Relaxed structures: R-3m KLaO2(10-14) on P21/c TaON(100)

2 cells of KLaO2(10-14) on 2 of TaON(100), with [1-210] along [011]; the film is strained by −1.7% and −4.7% in the plane and +2.9% along its normal. The learned potential PET-MAD placed the film on the substrate, for up to three pairs of terminations. DFT then relaxed up to 6 Å on each side of the interface, with the rest of the substrate held and the rest of the film rigid, and the same atoms of each slab alone.

The interface (14 K, 14 La, 32 N, 60 O and 32 Ta atoms), relaxed in r2SCAN+rVV10:
152
Lattice="5.0313 5.1739 0 -5.0313 5.1739 0 0 0 51.2" pbc="T T F"
O 1.349 2.797 6.845
O -3.862 5.383 6.845
O 1.169 5.383 6.845
O 1.348 7.971 6.845
Ta 0.358 3.987 7.99
Ta -2.874 6.575 7.987
Ta 2.157 6.575 7.987
Ta 0.358 9.161 7.99
N -1.252 2.757 8.58
N -1.264 5.346 8.578
N 3.767 5.346 8.578
N -1.252 7.931 8.58
N 1.22 2.645 9.333
N -3.737 5.233 9.332
N 1.295 5.233 9.332
N 1.22 7.819 9.333
Ta -0.277 1.399 9.947
Ta -2.238 3.986 9.945
Ta 2.793 3.986 9.945
Ta -0.277 6.573 9.947
O -1.636 2.288 11.073
O -0.88 4.875 11.072
O 4.152 4.875 11.072
O -1.636 7.462 11.073
O 0.858 1.373 11.726
O -3.372 3.96 11.724
O 1.659 3.96 11.724
O 0.857 6.547 11.726
Ta 0.225 4.829 12.829
Ta -2.74 7.416 12.829
Ta 2.291 7.416 12.829
Ta 0.225 10.003 12.829
N -1.226 3.582 13.56
N -1.29 6.169 13.56
N 3.742 6.169 13.56
N -1.226 8.756 13.56
N 1.226 3.473 14.12
N -3.742 6.06 14.12
N 1.29 6.06 14.12
N 1.226 8.647 14.12
Ta -0.225 2.226 14.851
Ta -2.291 4.813 14.851
Ta 2.74 4.813 14.851
Ta -0.225 7.4 14.851
O -1.652 3.083 15.975
O -0.864 5.67 15.975
O 4.168 5.67 15.975
O -1.652 8.257 15.975
O 0.864 2.208 16.593
O -3.379 4.795 16.593
O 1.652 4.795 16.593
O 0.864 7.382 16.593
Ta 0.225 0.478 17.717
Ta -2.74 3.065 17.717
Ta 2.291 3.065 17.717
Ta 0.225 5.652 17.717
N -1.29 1.818 18.448
N -1.226 4.405 18.448
N 3.805 4.405 18.448
N -1.29 6.992 18.448
N 1.29 1.709 19.008
N -3.805 4.296 19.008
N 1.226 4.296 19.008
N 1.29 6.883 19.008
Ta -0.225 3.049 19.739
Ta -2.291 5.636 19.739
Ta 2.74 5.636 19.739
Ta -0.225 8.223 19.739
O -0.845 1.312 20.843
O -1.66 3.906 20.848
O 3.361 3.897 20.848
O -0.867 6.494 20.864
O 0.884 3.014 21.477
O -3.375 5.606 21.49
O 1.626 5.615 21.502
O 0.846 8.209 21.502
Ta 0.292 1.306 22.609
Ta -2.766 3.898 22.602
Ta 2.266 3.88 22.604
Ta 0.206 6.471 22.627
N -1.294 2.624 23.195
N 3.82 5.226 23.207
N -1.235 5.21 23.277
N -1.314 7.816 23.308
N 1.259 2.562 23.948
N -3.776 5.128 23.984
N 1.256 5.139 23.983
N 1.281 7.726 23.961
Ta -0.318 3.914 24.527
Ta 2.839 6.491 24.488
Ta -0.308 9.072 24.536
Ta -2.251 6.516 24.851
O -1.207 2.459 25.702
O 3.612 5.061 25.697
O -1.144 5.044 25.806
O -0.911 7.691 25.78
O -3.13 6.636 26.5
K -2.518 3.763 27.684
La -0.15 1.235 27.768
La 2.687 3.781 27.812
K 0.044 6.337 27.835
O -0.055 9.291 28.08
O 0.336 3.583 28.199
O 2.583 6.109 28.21
O -0.034 1.296 30.248
O 2.543 3.767 30.236
La 0.147 3.661 30.566
La 2.637 6.236 30.619
K 0.143 8.877 30.622
K -2.434 6.226 30.769
O -2.23 3.47 30.882
O 0.247 6.076 30.882
O 0.044 3.753 33.102
O 2.56 6.34 33.102
K 0.182 0.986 33.345
La -2.33 3.576 33.346
K 2.697 3.573 33.345
La 0.185 6.163 33.346
O -2.192 5.987 33.587
O 0.323 8.574 33.587
O -2.439 3.72 35.814
O 0.077 6.306 35.814
K 0.214 3.539 36.057
La -2.298 6.13 36.058
K 2.73 6.126 36.057
La 0.217 8.716 36.058
O 0.355 0.78 36.299
O 2.871 3.366 36.299
O -2.407 6.273 38.526
O 0.109 8.86 38.526
La 0.25 0.922 38.77
K -2.269 3.506 38.769
La 2.765 3.509 38.77
K 0.246 6.093 38.769
O 0.388 3.333 39.011
O 2.903 5.92 39.011
O 0.158 1.023 41.211
O 2.674 3.61 41.211
La 0.32 3.408 41.519
K -2.224 6.019 41.463
La 2.835 5.995 41.519
K 0.292 8.606 41.463
O -2.077 3.25 41.772
O 0.439 5.837 41.772
O 0.189 3.557 43.916
O 2.704 6.144 43.916
La -2.241 3.423 44.13
La 0.274 6.01 44.13
O -2.022 5.75 44.216
O 0.493 8.337 44.216
K 0.342 0.782 44.375
K 2.857 3.369 44.375

The strained slab of R-3m KLaO2(10-14) alone (14 K, 14 La and 28 O atoms), relaxed in r2SCAN+rVV10:
56
Lattice="5.0313 5.1739 0 -5.0313 5.1739 0 0 0 30.24" pbc="T T F"
K -2.38 3.652 6.858
K 0.136 6.239 6.858
O -2.534 6.449 6.953
O -0.018 9.036 6.953
La 0.192 1.02 7.051
La 2.707 3.607 7.051
O 0.293 3.466 7.243
O 2.808 6.053 7.243
O 0.039 1.181 9.39
O 2.555 3.768 9.39
La 0.154 3.618 9.667
K -2.339 6.183 9.718
La 2.669 6.205 9.667
K 0.176 8.77 9.718
O -2.2 3.416 9.945
O 0.316 6.003 9.945
O 0.077 3.702 12.168
O 2.593 6.289 12.168
K 0.215 0.935 12.411
La -2.297 3.526 12.412
K 2.73 3.522 12.411
La 0.218 6.112 12.412
O -2.159 5.936 12.653
O 0.356 8.523 12.653
O -2.406 3.669 14.88
O 0.109 6.256 14.88
K 0.247 3.489 15.123
La -2.265 6.079 15.124
K 2.763 6.076 15.123
La 0.251 8.666 15.124
O 0.388 0.729 15.365
O 2.904 3.316 15.365
O -2.374 6.223 17.592
O 0.142 8.81 17.592
La 0.283 0.872 17.836
K -2.236 3.456 17.835
La 2.798 3.459 17.836
K 0.279 6.043 17.835
O 0.421 3.283 18.077
O 2.936 5.87 18.077
O 0.191 0.973 20.277
O 2.707 3.56 20.277
K -2.191 5.969 20.529
K 0.324 8.556 20.529
La 0.352 3.357 20.585
La 2.868 5.944 20.585
O -2.044 3.2 20.838
O 0.472 5.787 20.838
O 0.222 3.507 22.982
O 2.737 6.094 22.982
La -2.208 3.373 23.196
La 0.307 5.96 23.196
O -1.989 5.699 23.282
O 0.526 8.287 23.282
K 0.375 0.732 23.441
K 2.89 3.319 23.441
